Relaxed structures from a DFT study of these cases:
- MoO2Cl2 adsorbed on a full inhibitor layer of diethyl sulfide (bound by Et2S → C2H5S* + C2H5*; 2.6 per nm²) on bare Mo(110)
- the reaction MoO2Cl2 → MoO2Cl* + Cl* at a full inhibitor layer of diethyl sulfide (bound by Et2S → C2H5S* + C2H5*; 2.6 per nm²) on bare Mo(110)
- MoO2Cl2 adsorbed on a full inhibitor layer of diethyl sulfide (bound by Et2S → C2H5S* + C2H5*; 2.6 per nm²), less one molecule per cell, on bare Mo(110)
- the reaction MoO2Cl2 → MoO2Cl* + Cl* at a full inhibitor layer of diethyl sulfide (bound by Et2S → C2H5S* + C2H5*; 2.6 per nm²), less one molecule per cell, on bare Mo(110)

They can include metastable forms and reference structures, such as a clean host or a free molecule. Learned potentials proposed many of the starting structures, and made any amorphous part.

A slab (C16Cl2H40Mo89O2S4), relaxed in r2SCAN+rVV10 with the first 44 atoms held:
153
Lattice="12.9631 0 0 -6.1003 11.8623 0 0 0 25" pbc="T T F"
Mo 6.482 0 6
Mo 9.15 0.539 6
Mo 11.819 1.078 6
Mo 1.525 1.618 6
Mo 4.194 2.157 6
Mo 6.863 2.696 6
Mo 9.532 3.235 6
Mo -0.762 3.774 6
Mo 1.906 4.314 6
Mo 4.575 4.853 6
Mo 7.244 5.392 6
Mo -3.05 5.931 6
Mo -0.381 6.47 6
Mo 2.288 7.01 6
Mo 4.957 7.549 6
Mo 7.625 8.088 6
Mo -2.669 8.627 6
Mo 0 9.166 6
Mo 2.669 9.706 6
Mo 5.338 10.245 6
Mo -4.957 10.784 6
Mo -2.288 11.323 6
Mo 0 0 8.223
Mo 2.669 0.539 8.223
Mo 5.338 1.078 8.223
Mo 8.007 1.618 8.223
Mo 10.676 2.157 8.223
Mo 0.381 2.696 8.223
Mo 3.05 3.235 8.223
Mo 5.719 3.774 8.223
Mo 8.388 4.314 8.223
Mo -1.906 4.853 8.223
Mo 0.763 5.392 8.223
Mo 3.431 5.931 8.223
Mo 6.1 6.47 8.223
Mo 8.769 7.01 8.223
Mo -1.525 7.549 8.223
Mo 1.144 8.088 8.223
Mo 3.813 8.627 8.223
Mo 6.482 9.166 8.223
Mo -3.813 9.706 8.223
Mo -1.144 10.245 8.223
Mo 1.525 10.784 8.223
Mo 4.194 11.323 8.223
Mo 11.8 1.097 10.38
Mo 6.864 2.685 10.428
Mo 1.902 4.315 10.44
Mo 4.574 4.857 10.435
Mo 2.307 7.008 10.417
Mo -2.643 8.612 10.441
Mo 0.004 9.17 10.442
Mo -4.96 10.78 10.434
Mo 9.149 0.518 10.465
Mo 1.53 1.618 10.451
Mo 4.195 2.155 10.483
Mo 9.516 3.234 10.496
Mo -0.772 3.779 10.469
Mo 7.243 5.38 10.461
Mo -3.044 5.937 10.476
Mo -0.361 6.464 10.467
Mo 4.964 7.572 10.472
Mo 7.655 8.091 10.485
Mo 2.657 9.706 10.475
Mo 5.344 10.223 10.465
Mo -2.33 11.335 10.463
Mo 0.369 11.843 10.451
Mo 12.903 0.052 12.509
Mo 3.456 5.873 12.536
Mo 1.159 8.099 12.526
Mo 7.885 1.595 12.609
Mo 0.369 2.717 12.573
Mo 3.083 3.165 12.608
Mo -1.828 4.922 12.64
Mo 6.167 6.499 12.59
Mo 8.754 7.053 12.632
Mo -1.131 10.28 12.587
Mo 4.125 11.382 12.611
Mo 2.594 0.512 12.7
Mo 5.182 1.009 12.718
Mo 10.737 2.125 12.66
Mo 5.749 3.794 12.663
Mo 8.483 4.322 12.698
Mo 0.828 5.362 12.668
Mo -1.506 7.554 12.671
Mo 3.872 8.63 12.697
Mo 6.409 9.198 12.681
Mo -3.795 9.654 12.69
Mo 1.477 10.814 12.759
O 7.306 3.162 13.956
S -4.958 11.063 14.344
C -0.035 4.239 14.434
S 5.012 5.309 14.399
S -0.061 9.032 14.37
C 3.712 1.694 14.465
H 3.101 8 14.507
C -3.387 8.066 14.509
H 5.951 1.194 14.577
H 1.477 5.908 14.578
H -3.017 9.107 14.642
C 5.043 9.16 14.648
S 8.736 0.025 14.685
O 10.748 2.269 14.684
H 3.374 2.752 14.662
H 0.197 3.163 14.653
H -2.452 7.477 14.695
H -1.059 4.349 14.812
H 2.937 1.082 14.949
Mo 8.976 2.414 14.913
H 6.015 8.712 14.927
Cl 9.453 4.89 15.009
H 5.021 10.19 15.004
C 5.031 1.465 15.194
C 0.911 5.14 15.207
C 3.919 8.336 15.236
H 7.919 6.97 15.466
H 5.387 2.355 15.712
H 1.714 4.588 15.696
H 4.253 7.395 15.662
C 8.613 7.783 15.676
H 4.958 0.633 15.894
H 0.378 5.759 15.931
H 8.016 8.674 15.87
H 12.433 0.977 15.958
H 3.355 8.891 15.983
H 6.495 4.614 16.147
H 1.091 1.644 16.157
C 5.631 5.281 16.159
H -0.924 7.699 16.174
C -0.362 8.635 16.185
H 1.939 10.138 16.172
C -5.087 11.345 16.188
H -2.021 9.998 16.349
H 5.972 6.292 16.385
C 2.269 11.158 16.356
C 0.421 0.844 16.478
H -3.813 7.522 16.595
H 0.622 8.442 16.618
H 7.238 10.539 16.555
H -4.082 11.212 16.595
H 1.428 11.746 16.725
H 4.176 3.831 16.847
C -1.111 9.738 16.894
H -0.501 10.637 16.982
H 4.302 10.678 16.953
Cl 7.884 2.522 17.056
C 4.555 4.818 17.118
H 3.709 5.51 17.135
C 3.447 11.26 17.301
H 9.857 0.438 17.412
H 0.25 0.953 17.552
H -1.395 9.419 17.9
H 4.964 4.751 18.129
H 3.161 10.893 18.291

A slab (C16Cl2H40Mo89O2S4), relaxed in r2SCAN+rVV10 with the first 44 atoms held:
153
Lattice="12.9631 0 0 -6.1003 11.8623 0 0 0 25" pbc="T T F"
Mo 6.482 0 6
Mo 9.15 0.539 6
Mo 11.819 1.078 6
Mo 1.525 1.618 6
Mo 4.194 2.157 6
Mo 6.863 2.696 6
Mo 9.532 3.235 6
Mo -0.762 3.774 6
Mo 1.906 4.314 6
Mo 4.575 4.853 6
Mo 7.244 5.392 6
Mo -3.05 5.931 6
Mo -0.381 6.47 6
Mo 2.288 7.01 6
Mo 4.957 7.549 6
Mo 7.625 8.088 6
Mo -2.669 8.627 6
Mo 0 9.166 6
Mo 2.669 9.706 6
Mo 5.338 10.245 6
Mo -4.957 10.784 6
Mo -2.288 11.323 6
Mo 0 0 8.223
Mo 2.669 0.539 8.223
Mo 5.338 1.078 8.223
Mo 8.007 1.618 8.223
Mo 10.676 2.157 8.223
Mo 0.381 2.696 8.223
Mo 3.05 3.235 8.223
Mo 5.719 3.774 8.223
Mo 8.388 4.314 8.223
Mo -1.906 4.853 8.223
Mo 0.763 5.392 8.223
Mo 3.431 5.931 8.223
Mo 6.1 6.47 8.223
Mo 8.769 7.01 8.223
Mo -1.525 7.549 8.223
Mo 1.144 8.088 8.223
Mo 3.813 8.627 8.223
Mo 6.482 9.166 8.223
Mo -3.813 9.706 8.223
Mo -1.144 10.245 8.223
Mo 1.525 10.784 8.223
Mo 4.194 11.323 8.223
Mo 11.793 1.087 10.399
Mo 6.858 2.693 10.418
Mo 1.904 4.311 10.447
Mo 4.57 4.86 10.442
Mo 7.218 5.399 10.424
Mo 2.293 6.989 10.412
Mo -2.646 8.613 10.438
Mo 0.002 9.165 10.429
Mo 5.356 10.231 10.441
Mo -4.957 10.784 10.435
Mo 9.152 0.524 10.493
Mo 1.524 1.618 10.463
Mo 4.208 2.157 10.479
Mo 9.523 3.235 10.458
Mo -0.766 3.774 10.493
Mo -3.03 5.947 10.466
Mo -0.375 6.462 10.473
Mo 4.951 7.573 10.462
Mo 7.661 8.093 10.462
Mo 2.675 9.716 10.498
Mo -2.32 11.336 10.463
Mo 0.396 11.86 10.477
Mo -0.025 0.068 12.527
Mo 8.461 4.362 12.544
Mo 1.143 8.054 12.519
Mo 0.347 2.721 12.603
Mo 3.122 3.174 12.573
Mo 3.476 5.875 12.563
Mo 6.167 6.527 12.577
Mo 8.748 7.065 12.633
Mo -1.524 7.581 12.645
Mo 3.828 8.639 12.64
Mo 6.427 9.175 12.634
Mo -1.15 10.271 12.569
Mo 2.666 0.547 12.701
Mo 5.254 1.053 12.691
Mo 7.955 1.6 12.671
Mo 10.738 2.179 12.685
Mo 5.796 3.8 12.714
Mo 0.848 5.305 12.711
Mo -3.816 9.678 12.696
Mo 4.181 11.35 12.703
Mo -1.924 4.936 12.752
Mo 1.432 10.74 12.751
O 7.512 3.212 13.986
S -4.856 11.138 14.346
S 5.035 5.382 14.416
S 0.04 9.124 14.354
S 8.64 0.116 14.454
C 3.762 1.726 14.483
C -3.333 8.061 14.492
C 4.907 9.528 14.47
H 6.018 1.341 14.565
H 3.537 2.817 14.626
C 0.849 3.826 14.62
H 1.105 6.108 14.557
H 3.244 8.013 14.604
O 10.676 2.197 14.705
Mo 9.461 3.541 14.728
H -2.319 7.671 14.729
H -3.203 9.14 14.728
H 5.931 9.156 14.738
H 4.905 10.577 14.813
H 1.624 3.109 14.892
H 2.967 1.214 15.041
H -0.099 3.466 15.031
C 5.087 1.458 15.2
C 1.215 5.175 15.218
C 3.869 8.715 15.232
Cl -1.944 5.237 15.306
H 8.281 6.487 15.253
H 2.255 5.214 15.531
C 8.664 7.475 15.533
H 7.796 8.128 15.641
H 3.14 9.366 15.715
H 5.033 0.538 15.782
H 5.39 2.293 15.84
H 4.319 8.05 15.972
H 12.455 0.745 16.084
H 0.56 5.434 16.052
C 5.606 5.628 16.169
H -0.474 7.705 16.205
C -0.078 8.722 16.184
C -4.954 11.22 16.205
C 8.304 0.065 16.285
H 6.503 5.013 16.253
H 5.895 6.676 16.258
H 1.037 1.506 16.443
H 7.652 0.92 16.474
H 9.146 7.349 16.509
H -1.937 9.772 16.459
H 7.474 10.316 16.504
H 1.654 11.001 16.457
C 0.429 0.62 16.632
H 0.95 8.701 16.554
H -3.928 11.158 16.576
H 10.112 1.075 16.878
Cl 8.453 3.715 16.929
C -0.96 9.689 16.939
H 4.134 11.17 16.92
H 4.21 4.204 17.007
H -0.518 10.685 16.984
C 9.573 0.157 17.105
H 3.682 5.886 17.145
C 4.553 5.227 17.178
H 0.203 0.582 17.701
H -1.112 9.34 17.964
H 9.316 0.166 18.167
H 4.975 5.273 18.185

A slab (C16H40Mo88S4), relaxed in r2SCAN+rVV10 with the first 44 atoms held:
148
Lattice="12.9631 0 0 -6.1003 11.8623 0 0 0 25" pbc="T T F"
Mo 6.482 0 6
Mo 9.15 0.539 6
Mo 11.819 1.078 6
Mo 1.525 1.618 6
Mo 4.194 2.157 6
Mo 6.863 2.696 6
Mo 9.532 3.235 6
Mo -0.762 3.774 6
Mo 1.906 4.314 6
Mo 4.575 4.853 6
Mo 7.244 5.392 6
Mo -3.05 5.931 6
Mo -0.381 6.47 6
Mo 2.288 7.01 6
Mo 4.957 7.549 6
Mo 7.625 8.088 6
Mo -2.669 8.627 6
Mo 0 9.166 6
Mo 2.669 9.706 6
Mo 5.338 10.245 6
Mo -4.957 10.784 6
Mo -2.288 11.323 6
Mo 0 0 8.223
Mo 2.669 0.539 8.223
Mo 5.338 1.078 8.223
Mo 8.007 1.618 8.223
Mo 10.676 2.157 8.223
Mo 0.381 2.696 8.223
Mo 3.05 3.235 8.223
Mo 5.719 3.774 8.223
Mo 8.388 4.314 8.223
Mo -1.906 4.853 8.223
Mo 0.763 5.392 8.223
Mo 3.431 5.931 8.223
Mo 6.1 6.47 8.223
Mo 8.769 7.01 8.223
Mo -1.525 7.549 8.223
Mo 1.144 8.088 8.223
Mo 3.813 8.627 8.223
Mo 6.482 9.166 8.223
Mo -3.813 9.706 8.223
Mo -1.144 10.245 8.223
Mo 1.525 10.784 8.223
Mo 4.194 11.323 8.223
Mo 11.783 1.085 10.433
Mo 6.847 2.705 10.376
Mo 7.247 5.397 10.448
Mo 2.288 6.997 10.414
Mo -2.634 8.613 10.437
Mo 5.361 10.229 10.435
Mo 6.476 -0.001 10.472
Mo 9.142 0.531 10.452
Mo 1.519 1.609 10.477
Mo 4.181 2.151 10.469
Mo 9.521 3.25 10.46
Mo -0.773 3.767 10.465
Mo 1.895 4.319 10.457
Mo 4.568 4.857 10.451
Mo -3.042 5.939 10.453
Mo -0.364 6.457 10.473
Mo 4.955 7.556 10.465
Mo 7.661 8.083 10.454
Mo 0.013 9.176 10.459
Mo 2.68 9.715 10.509
Mo -4.939 10.784 10.465
Mo -2.321 11.319 10.451
Mo 7.957 1.666 12.539
Mo 0.01 0.054 12.598
Mo 5.336 1.112 12.579
Mo 10.625 2.083 12.645
Mo 0.292 2.716 12.595
Mo 3.05 3.187 12.621
Mo 5.731 3.796 12.584
Mo 8.435 4.323 12.571
Mo -1.918 4.801 12.619
Mo 3.44 5.897 12.587
Mo 6.188 6.504 12.622
Mo 8.804 7.019 12.635
Mo -1.568 7.547 12.625
Mo 1.114 8.109 12.573
Mo 6.444 9.118 12.609
Mo -1.122 10.277 12.585
Mo 0.755 5.387 12.689
Mo 3.827 8.609 12.662
Mo -3.806 9.709 12.7
Mo 4.27 11.256 12.69
Mo 2.694 0.646 12.781
Mo 1.544 10.841 12.776
S 8.986 0.555 14.355
C -0.263 4.283 14.394
S 5.016 5.269 14.366
S 0.268 9.431 14.396
C 4.937 9.573 14.445
S -4.705 11.167 14.383
C -3.137 7.867 14.506
C 3.2 1.936 14.671
H 3.239 3.065 14.682
H -0.077 3.205 14.663
H -1.343 4.43 14.676
H 1.245 5.935 14.671
H -2.049 7.632 14.693
H 5.987 9.236 14.681
H 5.388 1.68 14.835
H 3.322 8.039 14.751
H -3.176 8.951 14.751
H 4.941 10.63 14.774
H 2.322 1.748 15.294
C 0.613 5.185 15.251
C 3.967 8.769 15.308
C 4.454 1.457 15.397
H 9.145 6.039 15.498
H 4.419 0.381 15.566
C 9.055 7.123 15.61
H 7.99 7.366 15.567
H 1.351 4.615 15.819
H 3.266 9.436 15.813
H 0.022 5.812 15.921
H 4.489 8.154 16.047
C 8.559 0.528 16.174
C 5.401 5.403 16.187
C 0.235 9.124 16.24
C -4.658 11.158 16.245
H 12.447 0.179 16.3
H 7.873 1.37 16.29
H 5.854 6.384 16.339
H -0.087 8.084 16.325
H 1.909 11.461 16.327
H 4.608 1.955 16.368
H 6.159 4.638 16.369
H -1.698 10.016 16.524
H -4.896 10.13 16.529
H -3.628 11.377 16.533
H 0.776 1.317 16.645
H -3.537 7.395 16.608
H 1.265 9.191 16.593
C 0.445 0.289 16.801
H 10.378 1.513 16.785
H 3.714 4.222 16.837
H 3.399 5.957 16.774
H -0.355 11.093 16.915
C 4.153 5.205 17.02
C -0.701 10.06 16.968
H 4.309 11.616 16.966
C 9.779 0.64 17.055
H 0.301 0.134 17.874
H -0.783 9.779 18.022
H 9.485 0.739 18.103
H 4.382 5.283 18.086

A slab (C16Cl2H40Mo89O2S4), relaxed in r2SCAN+rVV10 with the first 44 atoms held:
153
Lattice="12.9631 0 0 -6.1003 11.8623 0 0 0 25" pbc="T T F"
Mo 6.482 0 6
Mo 9.15 0.539 6
Mo 11.819 1.078 6
Mo 1.525 1.618 6
Mo 4.194 2.157 6
Mo 6.863 2.696 6
Mo 9.532 3.235 6
Mo -0.762 3.774 6
Mo 1.906 4.314 6
Mo 4.575 4.853 6
Mo 7.244 5.392 6
Mo -3.05 5.931 6
Mo -0.381 6.47 6
Mo 2.288 7.01 6
Mo 4.957 7.549 6
Mo 7.625 8.088 6
Mo -2.669 8.627 6
Mo 0 9.166 6
Mo 2.669 9.706 6
Mo 5.338 10.245 6
Mo -4.957 10.784 6
Mo -2.288 11.323 6
Mo 0 0 8.223
Mo 2.669 0.539 8.223
Mo 5.338 1.078 8.223
Mo 8.007 1.618 8.223
Mo 10.676 2.157 8.223
Mo 0.381 2.696 8.223
Mo 3.05 3.235 8.223
Mo 5.719 3.774 8.223
Mo 8.388 4.314 8.223
Mo -1.906 4.853 8.223
Mo 0.763 5.392 8.223
Mo 3.431 5.931 8.223
Mo 6.1 6.47 8.223
Mo 8.769 7.01 8.223
Mo -1.525 7.549 8.223
Mo 1.144 8.088 8.223
Mo 3.813 8.627 8.223
Mo 6.482 9.166 8.223
Mo -3.813 9.706 8.223
Mo -1.144 10.245 8.223
Mo 1.525 10.784 8.223
Mo 4.194 11.323 8.223
Mo 11.801 1.092 10.401
Mo 6.865 2.694 10.424
Mo 1.905 4.311 10.442
Mo 4.579 4.853 10.432
Mo 2.291 7.013 10.363
Mo -2.647 8.604 10.436
Mo -0.005 9.164 10.426
Mo 5.352 10.233 10.438
Mo -4.956 10.78 10.419
Mo 6.491 0.002 10.472
Mo 9.158 0.54 10.514
Mo 1.536 1.615 10.457
Mo 4.18 2.148 10.46
Mo 9.524 3.241 10.481
Mo -0.775 3.764 10.474
Mo 7.228 5.418 10.454
Mo 9.902 5.941 10.49
Mo -0.377 6.45 10.458
Mo 4.951 7.568 10.457
Mo 7.642 8.078 10.507
Mo 2.678 9.723 10.494
Mo -2.319 11.327 10.469
Mo -0.014 0.056 12.517
Mo 5.671 3.753 12.504
Mo 3.438 5.929 12.5
Mo 1.141 8.061 12.508
Mo -1.14 10.266 12.541
Mo 0.382 2.737 12.589
Mo 8.429 4.287 12.633
Mo 0.834 5.399 12.635
Mo 3.842 8.62 12.647
Mo 6.424 9.159 12.606
Mo 2.665 0.548 12.677
Mo 5.288 1.083 12.688
Mo 7.973 1.596 12.704
Mo 10.759 2.131 12.739
Mo 3.074 3.194 12.666
Mo -1.86 4.86 12.731
Mo 6.114 6.413 12.699
Mo 8.803 7.088 12.693
Mo -1.531 7.533 12.678
Mo -3.821 9.669 12.722
Mo 1.436 10.723 12.738
Mo 4.232 11.334 12.681
O 7.915 3.051 14.273
S 8.668 0.075 14.445
C -0.044 4.318 14.368
S 4.649 5.04 14.357
S 0.15 9.209 14.359
H -2.768 9.272 14.428
S -4.856 11.167 14.356
H 6.034 1.455 14.534
C 3.751 1.591 14.521
C -3.197 8.225 14.511
C 4.94 9.537 14.457
H -1.126 4.553 14.637
Cl 7.728 5.944 14.614
H 0.043 3.255 14.696
H 1.384 6.008 14.664
H -2.242 7.653 14.698
H 3.409 7.93 14.721
H 5.971 9.178 14.715
O 10.777 2.113 14.764
H 3.442 2.63 14.778
Mo 9.703 3.59 14.767
H 4.944 10.594 14.782
H 3.008 0.969 15.023
C 5.1 1.298 15.169
C 0.82 5.218 15.241
C 3.924 8.757 15.279
H 5.145 0.274 15.543
H 3.133 9.418 15.623
H 1.593 4.648 15.76
H 7.979 8.403 15.758
C -3.916 8.212 15.871
H -0.349 1.081 15.999
H 5.33 1.999 15.973
H 0.208 5.774 15.957
H 1.263 1.776 16.145
H 5.514 6.392 16.142
H 4.379 8.254 16.137
C 8.326 0.537 16.215
H 8.148 1.614 16.186
C 4.831 5.543 16.157
C 0.536 9.03 16.186
C -4.872 11.477 16.196
H 1.147 8.129 16.254
H 9.17 7.257 16.38
H 1.153 9.89 16.447
H 7.389 0.046 16.485
C 0.618 0.967 16.494
H 3.84 5.881 16.464
H -3.506 8.989 16.524
H -3.841 11.379 16.544
H 6.291 4.023 16.605
H -5.458 10.656 16.613
Cl 10.27 4.812 16.721
H 10.394 0.65 16.78
H -1.284 8.04 16.805
H -1.364 9.806 16.852
C 5.36 4.42 17.018
C -0.715 8.944 17.027
C 9.476 0.174 17.128
H 4.635 3.609 17.098
H 3.535 10.958 17.174
H 0.475 1.083 17.572
H 5.566 4.787 18.027
H 9.268 0.531 18.14
H -0.455 8.925 18.089

A slab (C12Cl2H30Mo89O2S3), relaxed in r2SCAN+rVV10 with the first 44 atoms held:
138
Lattice="12.9631 0 0 -6.1003 11.8623 0 0 0 25" pbc="T T F"
Mo 6.482 0 6
Mo 9.15 0.539 6
Mo 11.819 1.078 6
Mo 1.525 1.618 6
Mo 4.194 2.157 6
Mo 6.863 2.696 6
Mo 9.532 3.235 6
Mo -0.762 3.774 6
Mo 1.906 4.314 6
Mo 4.575 4.853 6
Mo 7.244 5.392 6
Mo -3.05 5.931 6
Mo -0.381 6.47 6
Mo 2.288 7.01 6
Mo 4.957 7.549 6
Mo 7.625 8.088 6
Mo -2.669 8.627 6
Mo 0 9.166 6
Mo 2.669 9.706 6
Mo 5.338 10.245 6
Mo -4.957 10.784 6
Mo -2.288 11.323 6
Mo 0 0 8.223
Mo 2.669 0.539 8.223
Mo 5.338 1.078 8.223
Mo 8.007 1.618 8.223
Mo 10.676 2.157 8.223
Mo 0.381 2.696 8.223
Mo 3.05 3.235 8.223
Mo 5.719 3.774 8.223
Mo 8.388 4.314 8.223
Mo -1.906 4.853 8.223
Mo 0.763 5.392 8.223
Mo 3.431 5.931 8.223
Mo 6.1 6.47 8.223
Mo 8.769 7.01 8.223
Mo -1.525 7.549 8.223
Mo 1.144 8.088 8.223
Mo 3.813 8.627 8.223
Mo 6.482 9.166 8.223
Mo -3.813 9.706 8.223
Mo -1.144 10.245 8.223
Mo 1.525 10.784 8.223
Mo 4.194 11.323 8.223
Mo 11.819 1.088 10.423
Mo 1.535 1.623 10.445
Mo 6.894 2.703 10.444
Mo 9.531 3.236 10.431
Mo 7.21 5.4 10.437
Mo 2.291 7.007 10.419
Mo -2.653 8.612 10.445
Mo -2.308 11.319 10.442
Mo 0.365 11.85 10.443
Mo 9.164 0.539 10.457
Mo 4.219 2.174 10.49
Mo -0.778 3.764 10.497
Mo 1.896 4.304 10.473
Mo 4.559 4.835 10.454
Mo 9.91 5.931 10.467
Mo -0.377 6.444 10.463
Mo 4.958 7.569 10.468
Mo 7.658 8.102 10.455
Mo -0.001 9.161 10.453
Mo 2.672 9.698 10.472
Mo 5.343 10.253 10.457
Mo -4.951 10.782 10.459
Mo 6.125 6.535 12.521
Mo 0.027 0.063 12.558
Mo 2.716 0.579 12.644
Mo 5.311 1.082 12.584
Mo 7.997 1.521 12.563
Mo 0.389 2.722 12.627
Mo 8.409 4.357 12.602
Mo 3.478 5.916 12.557
Mo -1.592 7.539 12.6
Mo 1.108 8.092 12.575
Mo 6.431 9.158 12.618
Mo -1.125 10.263 12.604
Mo 1.537 10.797 12.638
Mo 4.214 11.264 12.604
Mo 3.023 3.169 12.672
Mo -1.905 4.766 12.673
Mo 0.737 5.417 12.666
Mo 8.772 7.041 12.683
Mo 3.831 8.627 12.689
Mo -3.804 9.724 12.713
Mo 10.627 2.091 12.754
Mo 5.78 3.778 12.778
O 7.336 4.048 14.285
C -0.199 4.335 14.406
S 4.117 4.468 14.41
S 0.334 9.525 14.397
C 4.855 9.628 14.446
S -4.633 11.32 14.4
C -3.153 7.987 14.458
H 1.282 6.036 14.574
H 8.103 6.508 14.552
H 3.322 7.985 14.629
H 0.07 3.283 14.692
H -1.252 4.428 14.748
H -2.116 7.679 14.74
H 5.938 9.468 14.699
H -3.213 9.047 14.774
H 4.649 10.669 14.768
Mo 9.063 3.226 14.856
Cl 7.569 1.21 15.046
Cl 10.78 1.483 15.171
C 0.658 5.308 15.196
C 8.788 7.154 15.207
C 4.012 8.648 15.248
H 8.081 7.784 15.749
H 1.405 4.793 15.799
H 0.047 5.968 15.815
H 4.626 7.927 15.792
H 1.896 1.93 15.907
O 9.872 4.341 15.88
H 9.242 6.405 15.854
H 3.328 9.157 15.928
H 4.167 2.144 16.218
H 5.808 2.784 16.244
C 0.601 9.926 16.202
H 1.482 10.567 16.245
H -0.856 11.505 16.185
C -4.3 11.662 16.197
C 4.282 4.298 16.251
H -3.231 11.492 16.326
H 0.311 1.348 16.429
H 4.968 5.095 16.547
C 1.386 1.21 16.552
C 4.801 2.932 16.631
H 3.296 4.51 16.666
H 0.814 8.971 16.686
H -1.492 9.941 16.723
C -0.626 10.606 16.762
H -4.858 10.909 16.759
H 1.647 1.425 17.592
H 4.823 2.828 17.719
H -0.46 10.897 17.803

A slab (C12Cl2H30Mo89O2S3), relaxed in r2SCAN+rVV10 with the first 44 atoms held:
138
Lattice="12.9631 0 0 -6.1003 11.8623 0 0 0 25" pbc="T T F"
Mo 6.482 0 6
Mo 9.15 0.539 6
Mo 11.819 1.078 6
Mo 1.525 1.618 6
Mo 4.194 2.157 6
Mo 6.863 2.696 6
Mo 9.532 3.235 6
Mo -0.762 3.774 6
Mo 1.906 4.314 6
Mo 4.575 4.853 6
Mo 7.244 5.392 6
Mo -3.05 5.931 6
Mo -0.381 6.47 6
Mo 2.288 7.01 6
Mo 4.957 7.549 6
Mo 7.625 8.088 6
Mo -2.669 8.627 6
Mo 0 9.166 6
Mo 2.669 9.706 6
Mo 5.338 10.245 6
Mo -4.957 10.784 6
Mo -2.288 11.323 6
Mo 0 0 8.223
Mo 2.669 0.539 8.223
Mo 5.338 1.078 8.223
Mo 8.007 1.618 8.223
Mo 10.676 2.157 8.223
Mo 0.381 2.696 8.223
Mo 3.05 3.235 8.223
Mo 5.719 3.774 8.223
Mo 8.388 4.314 8.223
Mo -1.906 4.853 8.223
Mo 0.763 5.392 8.223
Mo 3.431 5.931 8.223
Mo 6.1 6.47 8.223
Mo 8.769 7.01 8.223
Mo -1.525 7.549 8.223
Mo 1.144 8.088 8.223
Mo 3.813 8.627 8.223
Mo 6.482 9.166 8.223
Mo -3.813 9.706 8.223
Mo -1.144 10.245 8.223
Mo 1.525 10.784 8.223
Mo 4.194 11.323 8.223
Mo 9.167 0.517 10.442
Mo 11.821 1.091 10.405
Mo 1.524 1.623 10.438
Mo 6.86 2.708 10.43
Mo 2.286 7.004 10.421
Mo 0.012 9.173 10.449
Mo -2.314 11.337 10.426
Mo 0.367 11.838 10.436
Mo 4.203 2.171 10.472
Mo 9.518 3.226 10.46
Mo -0.785 3.76 10.468
Mo 1.901 4.305 10.461
Mo 4.575 4.868 10.456
Mo 7.236 5.387 10.474
Mo 9.893 5.935 10.482
Mo -0.375 6.455 10.466
Mo 4.956 7.561 10.459
Mo 7.659 8.09 10.462
Mo -2.647 8.607 10.46
Mo 2.664 9.702 10.473
Mo 5.348 10.244 10.455
Mo -4.95 10.781 10.456
Mo 7.974 1.538 12.48
Mo 1.143 8.09 12.539
Mo -1.127 10.326 12.546
Mo 0.022 0.055 12.576
Mo 2.705 0.614 12.618
Mo 0.361 2.732 12.606
Mo 2.998 3.209 12.602
Mo -1.884 4.844 12.581
Mo 3.406 5.912 12.558
Mo 6.155 6.51 12.593
Mo 6.435 9.147 12.603
Mo 4.258 11.267 12.57
Mo 5.284 1.077 12.667
Mo 5.687 3.746 12.694
Mo 8.444 4.324 12.744
Mo 0.739 5.389 12.685
Mo 8.79 7.053 12.703
Mo -1.545 7.594 12.676
Mo 3.833 8.638 12.671
Mo -3.852 9.731 12.713
Mo 10.677 2.047 12.757
Mo 1.491 10.789 12.809
S 0.006 9.247 14.344
C -0.306 4.302 14.384
S 4.962 5.395 14.36
C 4.878 9.693 14.393
S -4.595 11.367 14.401
C -3.188 7.972 14.51
H 8.077 6.491 14.562
H 3.317 8.08 14.634
Mo 8.692 2.329 14.71
H -0.118 3.234 14.666
H -1.387 4.436 14.657
H 1.246 5.914 14.665
H 5.954 9.51 14.664
H 4.706 10.754 14.691
O 10.512 2.105 14.767
O 8.339 4.133 14.768
H -2.155 7.652 14.778
H -3.255 9.022 14.844
Cl 5.915 2.176 14.866
C 0.552 5.219 15.242
C 8.781 7.088 15.235
C 4.001 8.771 15.224
Cl 2.134 11.762 15.211
H -0.056 5.899 15.841
H 9.252 6.3 15.822
H 8.088 7.674 15.843
H 4.59 8.083 15.832
H 3.311 9.34 15.842
H 1.923 2.038 15.857
H 1.237 4.655 15.879
H 6.274 4.635 16.191
C 5.382 5.261 16.163
C -0.308 9.444 16.171
C -4.227 11.774 16.176
H 0.333 1.418 16.325
H -1.284 8.98 16.329
H -0.4 10.523 16.306
H -3.147 11.654 16.28
C 1.408 1.316 16.496
H 5.649 6.27 16.483
H 3.936 3.713 16.558
H 1.032 7.831 16.715
H -4.74 11.019 16.775
C 4.219 4.693 16.945
H 3.35 5.352 16.886
C 0.767 8.838 17.045
H 1.665 9.452 17.033
H 1.62 1.555 17.541
H 4.491 4.58 17.998
H 0.416 8.774 18.078
